Relaxed point defects in ScSb3Te6 (R-3m)

Each is one defect in a periodic cell, named by the atoms that it adds and removes. Nearby atoms may have rearranged, and its site needn't be the most stable one. Unless it was free, the lattice is the bulk crystal's, which may come from another functional.

Co in place of one Sb atom (CoSb17Sc6Te36, charge -1, atomic moments summing to 2.7 μB), loosely relaxed in r2SCAN+rVV10:
60
Lattice="-4.2428 -2.4496 -10.3865 8.4855 4.8991 -10.3865 12.7283 -7.3487 0" pbc="T T T"
Sc 8.485 -0.004 -19.026
Sb 14.874 -3.648 -18.765
Te 14.733 -6.181 -17.185
Te 8.471 -2.322 -17.231
Te 6.491 1.138 -17.207
Te 12.725 -2.443 -17.051
Te 4.261 2.46 -14.146
Te 12.701 -5.032 -13.975
Te 2.02 -1.161 -13.972
Te 10.473 -1.165 -13.974
Te 14.979 -1.151 -14.009
Te 8.482 2.288 -13.967
Te 6.461 -1.346 -13.854
Te 8.252 -4.762 -13.845
Sb 14.84 -3.668 -12.462
Sb 4.289 -0.038 -12.452
Sb 12.722 0.004 -12.466
Sb 8.46 -7.325 -12.43
Sb 2.215 -3.676 -12.44
Sb 10.571 -3.669 -12.413
Sb 19.101 -3.665 -12.434
Co 6.334 -3.637 -12.247
Sc 8.422 -0.053 -12.176
Sc -0.002 -0.004 -12.173
Te 4.39 -2.525 -10.507
Te 6.361 -6.06 -10.41
Te 10.614 -6.132 -10.387
Te 14.849 -6.12 -10.403
Te 0.009 -2.456 -10.401
Te 8.412 -2.498 -10.413
Te 12.728 -2.443 -10.387
Te 16.971 -2.439 -10.413
Te 6.357 1.228 -10.385
Te 10.598 1.215 -10.415
Te 8.488 4.877 -10.384
Sc 8.487 -4.895 -8.628
Sc 16.966 -4.877 -8.625
Sb 4.266 -4.896 -8.363
Sb 12.745 -4.888 -8.37
Sb -2.129 -1.27 -8.396
Sb 10.593 -1.262 -8.368
Sb 2.139 -1.238 -8.369
Sb 6.364 -1.236 -8.365
Sb 14.824 -1.232 -8.388
Sb 8.484 2.447 -8.355
Te 8.509 -7.207 -6.826
Te 10.498 -3.753 -6.787
Te 2.011 -3.738 -6.803
Te 6.489 -3.739 -6.807
Te 14.968 -3.72 -6.813
Te 4.239 0.143 -6.832
Te 0.017 -0.028 -6.682
Te 8.468 -0.027 -6.646
Te 4.264 -2.441 -3.765
Te 10.482 -6.043 -3.585
Te 14.957 -6.034 -3.611
Te 8.677 -2.46 -3.435
Sb 2.12 -1.226 -2.075
Sc 8.486 -4.835 -1.798
Te 6.362 -3.672 -0.01

Co in place of one Sb atom (CoSb17Sc6Te36, charge +1, atomic moments summing to 0.7 μB), loosely relaxed in r2SCAN+rVV10:
60
Lattice="-4.2428 -2.4496 -10.3865 8.4855 4.8991 -10.3865 12.7283 -7.3487 0" pbc="T T T"
Sc 8.475 -0.019 -19.049
Sb 14.878 -3.674 -18.704
Te 14.743 -6.157 -17.199
Te 8.443 -2.365 -17.25
Te 6.483 1.113 -17.217
Te 12.726 -2.446 -17.045
Te 4.275 2.415 -14.168
Te 12.69 -5.021 -13.998
Te 2.01 -1.153 -13.978
Te 10.492 -1.158 -13.991
Te 15.012 -1.129 -14.028
Te 8.486 2.275 -13.995
Te 8.093 -4.668 -13.72
Te 6.439 -1.568 -13.653
Sb 14.863 -3.682 -12.485
Sb 12.751 0.025 -12.523
Sb 6.379 3.66 -12.481
Sb 8.451 -7.332 -12.415
Sb 2.194 -3.646 -12.439
Sb 10.616 -3.636 -12.397
Sb 4.261 -0.042 -12.415
Sc 12.709 -7.339 -12.178
Sc 8.441 -0.051 -12.16
Co 6.363 -3.669 -12.031
Te 4.446 -2.583 -10.573
Te 6.364 -5.935 -10.471
Te 8.297 -2.562 -10.491
Te 10.607 -6.122 -10.392
Te 14.844 -6.122 -10.403
Te 0.022 -2.46 -10.411
Te 12.743 -2.439 -10.405
Te 16.982 -2.44 -10.427
Te 6.345 1.217 -10.387
Te 10.597 1.205 -10.444
Te 8.489 4.878 -10.397
Sc 8.489 -4.899 -8.631
Sc 16.95 -4.871 -8.637
Sb 12.731 -4.87 -8.397
Sb -2.133 -1.286 -8.394
Sb 14.849 -1.248 -8.417
Sb 8.5 2.438 -8.405
Sb 4.256 -4.879 -8.344
Sb 10.604 -1.272 -8.347
Sb 2.098 -1.193 -8.281
Sb 6.333 -1.227 -8.345
Te 8.518 -7.224 -6.802
Te 2 -3.754 -6.792
Te 10.513 -3.751 -6.786
Te 6.491 -3.738 -6.794
Te 14.951 -3.713 -6.816
Te 4.234 0.166 -6.792
Te -0.004 -0.012 -6.661
Te 8.467 -0.03 -6.662
Te 4.289 -2.422 -3.792
Te 10.493 -6.048 -3.595
Te 14.94 -6.017 -3.618
Te 8.853 -2.346 -3.272
Sb 2.111 -1.209 -2.069
Sc 8.511 -4.85 -1.775
Te 6.369 -3.672 -0.017

Co in place of one Sb atom (CoSb17Sc6Te36, charge +3, atomic moments summing to 0.7 μB), loosely relaxed in r2SCAN+rVV10:
60
Lattice="-4.2428 -2.4496 -10.3865 8.4855 4.8991 -10.3865 12.7283 -7.3487 0" pbc="T T T"
Sc 8.489 -0.054 -19.08
Sb 14.887 -3.686 -18.725
Te 8.445 -2.372 -17.251
Te 14.756 -6.16 -17.197
Te 6.504 1.1 -17.23
Te 12.728 -2.477 -17.053
Te 15.042 -1.118 -14.055
Te 4.288 2.358 -14.145
Te 12.707 -4.976 -14.009
Te 2.005 -1.09 -13.994
Te 10.513 -1.139 -14.021
Te 8.482 2.261 -14.033
Te 7.813 -4.635 -13.665
Te 6.451 -1.592 -13.569
Sb 12.782 0.062 -12.558
Sb 14.89 -3.665 -12.501
Sb 2.12 -3.559 -12.479
Sb 6.401 3.629 -12.483
Sb 8.408 -7.365 -12.381
Sb 10.698 -3.55 -12.404
Sb 4.244 -0.042 -12.358
Sc 12.677 -7.298 -12.192
Sc 8.473 -0.021 -12.146
Co 6.323 -3.607 -11.873
Te 4.401 -2.583 -10.483
Te 8.285 -2.556 -10.475
Te 0.066 -2.48 -10.493
Te 12.706 -2.449 -10.493
Te 10.608 1.215 -10.464
Te 10.591 -6.108 -10.407
Te 14.826 -6.115 -10.408
Te 6.349 -5.949 -10.416
Te 16.994 -2.453 -10.438
Te 6.353 1.22 -10.386
Sc 8.487 -4.906 -8.643
Sc 16.955 -4.875 -8.645
Sb 12.702 -4.868 -8.402
Sb -2.123 -1.286 -8.386
Sb 14.876 -1.239 -8.397
Sb 8.507 2.409 -8.375
Sb 4.229 -4.877 -8.328
Sb 10.586 -1.285 -8.331
Sb 2.129 -1.203 -8.281
Sb 6.329 -1.249 -8.33
Te 8.534 -7.261 -6.807
Te 1.991 -3.761 -6.786
Te 6.476 -3.756 -6.793
Te 10.49 -3.751 -6.779
Te 14.949 -3.716 -6.832
Te 4.228 0.159 -6.782
Te 0.011 -0.007 -6.687
Te 8.47 -0.043 -6.63
Te 4.307 -2.382 -3.82
Te 10.53 -6.091 -3.606
Te 14.9 -5.998 -3.621
Te 9.032 -2.353 -3.23
Sb 2.09 -1.211 -2.118
Sc 8.544 -4.906 -1.771
Te 6.384 -3.685 -0.062
Te 0.026 -0.023 -0.044
